Relaxed point defects in Nd5Ir2Bi (I4/mcm)

Each is one defect in a periodic cell, named by the atoms that it adds and removes. Nearby atoms may have rearranged, and its site needn't be the most stable one. Unless it was free, the lattice is the bulk crystal's, which may come from another functional.

One Nd vacancy (Bi8Ir16Nd39, net moment 2.4 μB), relaxed in r2SCAN:
63
Lattice="-8.062 -8.062 0 0 -16.1239 0 -16.1239 -16.1239 13.9482" pbc="T T T"
Ir -6.894 -21.145 0
Ir -5.161 -17.273 0
Ir -3.041 -14.956 0
Ir -6.913 -13.223 0
Nd -4.031 -12.093 0
Ir -1.149 -10.963 0
Ir -5.021 -9.23 0
Nd 0 -8.062 0
Ir -2.901 -6.913 0
Nd -4.031 -4.031 0
Ir -1.168 -3.041 0
Nd -9.259 -21.572 1.759
Nd -6.806 -18.873 1.846
Nd -2.614 -17.32 1.759
Nd -5.313 -14.868 1.846
Nd -9.318 -13.375 1.846
Nd -6.865 -10.676 1.759
Nd -2.749 -9.318 1.846
Nd -5.448 -6.865 1.759
Bi -8.062 -16.124 3.495
Bi -4.031 -12.093 3.461
Bi -4.031 -4.031 3.461
Bi -8.062 -8.062 3.558
Nd -13.348 -25.451 5.135
Nd -10.828 -22.905 5.139
Nd -6.781 -21.42 5.139
Nd -9.327 -18.9 5.135
Nd -13.358 -17.405 5.139
Nd -10.838 -14.859 5.135
Nd -6.797 -13.348 5.135
Nd -9.343 -10.828 5.139
Ir -14.98 -27.076 6.974
Ir -10.962 -25.323 6.974
Ir -13.234 -23.042 6.974
Ir -9.199 -21.286 6.974
Nd -12.093 -20.155 6.974
Ir -14.987 -19.024 6.974
Ir -10.952 -17.268 6.974
Nd -8.062 -16.124 6.974
Ir -13.224 -14.987 6.974
Ir -9.206 -13.234 6.974
Nd -12.093 -12.093 6.974
Nd -8.062 -8.062 6.974
Nd -14.843 -29.482 8.809
Nd -17.389 -26.962 8.813
Nd -13.348 -25.451 8.813
Nd -10.828 -22.905 8.809
Nd -14.859 -21.41 8.813
Nd -17.405 -18.89 8.809
Nd -13.358 -17.405 8.809
Nd -10.838 -14.859 8.813
Bi -16.124 -16.124 10.39
Bi -20.155 -28.217 10.487
Bi -16.124 -24.186 10.453
Bi -20.155 -20.155 10.487
Nd -21.437 -30.992 12.102
Nd -14.868 -26.935 12.102
Nd -18.873 -25.441 12.102
Nd -17.38 -21.437 12.102
Nd -18.738 -33.444 12.189
Nd -17.32 -29.634 12.189
Nd -21.572 -22.989 12.189
Nd -14.927 -18.738 12.189

One Ir vacancy (Bi8Ir15Nd40, net moment 2.3 μB), relaxed in r2SCAN:
63
Lattice="-8.062 -8.062 0 0 -16.1239 0 -16.1239 -16.1239 13.9482" pbc="T T T"
Ir -6.888 -21.265 0
Ir -2.935 -15.028 0
Ir -6.91 -13.28 0
Nd -4.063 -12.035 0
Ir -1.11 -10.919 0
Ir -5.181 -9.212 0
Nd -8.004 -8.094 0
Nd -0.089 -8.018 0
Ir -2.868 -6.899 0
Nd -3.987 -4.12 0
Ir -1.187 -2.879 0
Nd -9.381 -21.474 1.824
Nd -6.903 -18.995 1.872
Nd -2.686 -17.361 1.863
Nd -5.268 -14.779 1.863
Nd -9.311 -13.342 1.861
Nd -6.804 -10.835 1.855
Nd -2.76 -9.331 1.855
Nd -5.3 -6.791 1.855
Bi -4.036 -20.107 3.456
Bi -8.014 -16.129 3.456
Bi -4.042 -12.097 3.487
Bi -8.066 -8.073 3.487
Nd -13.357 -25.45 5.123
Nd -10.834 -22.927 5.147
Nd -6.809 -21.42 5.126
Nd -9.327 -18.902 5.126
Nd -13.345 -17.376 5.145
Nd -10.814 -14.845 5.143
Nd -6.806 -13.363 5.143
Nd -9.332 -10.837 5.143
Nd -12.119 -28.2 6.974
Ir -14.984 -27.077 6.974
Ir -10.955 -25.323 6.974
Nd -16.107 -24.212 6.974
Ir -13.23 -23.048 6.974
Ir -9.206 -21.299 6.974
Nd -12.096 -20.157 6.974
Ir -14.977 -19.008 6.974
Ir -10.935 -17.261 6.974
Ir -13.23 -14.966 6.974
Ir -9.2 -13.231 6.974
Nd -8.065 -8.065 6.974
Nd -14.871 -29.482 8.822
Nd -17.389 -26.964 8.822
Nd -13.357 -25.45 8.825
Nd -10.834 -22.927 8.801
Nd -14.868 -21.425 8.805
Nd -17.394 -18.899 8.805
Nd -13.345 -17.376 8.803
Nd -10.814 -14.845 8.805
Bi -20.16 -36.23 10.492
Bi -16.076 -24.191 10.492
Bi -12.103 -20.159 10.462
Bi -16.128 -16.134 10.462
Nd -18.81 -33.485 12.085
Nd -21.392 -30.903 12.085
Nd -17.443 -29.536 12.124
Nd -14.964 -27.057 12.077
Nd -18.884 -25.455 12.093
Nd -21.424 -22.915 12.093
Nd -17.373 -21.404 12.087
Nd -14.866 -18.897 12.093

One Bi vacancy (Bi7Ir16Nd40, net moment 0.1 μB), relaxed in r2SCAN:
63
Lattice="-8.062 -8.062 0 0 -16.1239 0 -16.1239 -16.1239 13.9482" pbc="T T T"
Ir -6.934 -21.321 0.037
Ir -5.16 -17.274 0.025
Nd -8.062 -16.124 0.043
Ir -2.864 -14.996 0.037
Ir -6.912 -13.222 0.025
Nd -4.031 -12.093 0.007
Ir -1.15 -10.964 0.025
Ir -5.198 -9.19 0.037
Ir -2.902 -6.912 0.025
Nd -4.031 -4.031 0.007
Ir -1.128 -2.864 0.037
Nd -9.334 -21.417 1.849
Nd -6.802 -18.9 1.847
Nd -2.769 -17.396 1.849
Nd -5.286 -14.864 1.847
Nd -9.322 -13.348 1.847
Nd -6.79 -10.831 1.849
Nd -2.776 -9.322 1.847
Nd -5.293 -6.79 1.849
Bi -8.062 -16.124 3.487
Bi -4.031 -12.093 3.487
Bi -4.031 -4.031 3.487
Nd -13.348 -25.446 5.127
Nd -10.831 -22.914 5.125
Nd -6.79 -21.417 5.125
Nd -9.322 -18.9 5.127
Nd -13.355 -17.396 5.125
Nd -10.838 -14.864 5.127
Nd -6.802 -13.348 5.127
Nd -9.334 -10.831 5.125
Ir -14.974 -27.088 6.949
Ir -10.926 -25.314 6.938
Ir -13.222 -23.036 6.949
Ir -9.19 -21.321 6.938
Ir -14.996 -18.988 6.938
Ir -10.964 -17.274 6.949
Nd -8.062 -16.124 6.931
Ir -13.259 -14.996 6.938
Ir -9.212 -13.222 6.949
Nd -12.093 -20.155 6.967
Nd -16.124 -16.124 7.039
Nd -12.093 -12.093 6.967
Nd -14.854 -29.475 8.801
Nd -17.381 -26.944 8.786
Nd -13.366 -25.443 8.786
Nd -10.835 -22.916 8.801
Nd -14.867 -21.427 8.786
Nd -17.394 -18.897 8.801
Nd -13.351 -17.394 8.801
Nd -10.82 -14.867 8.786
Bi -16.124 -24.186 10.461
Bi -12.093 -20.155 10.461
Bi -16.124 -16.124 10.461
Bi -12.093 -12.093 10.461
Nd -18.897 -33.518 12.122
Nd -21.427 -30.991 12.136
Nd -17.394 -29.475 12.122
Nd -14.867 -26.944 12.136
Nd -18.882 -25.443 12.136
Nd -21.413 -22.916 12.122
Nd -17.381 -21.427 12.136
Nd -14.854 -18.897 12.122
Nd -16.124 -16.124 13.883
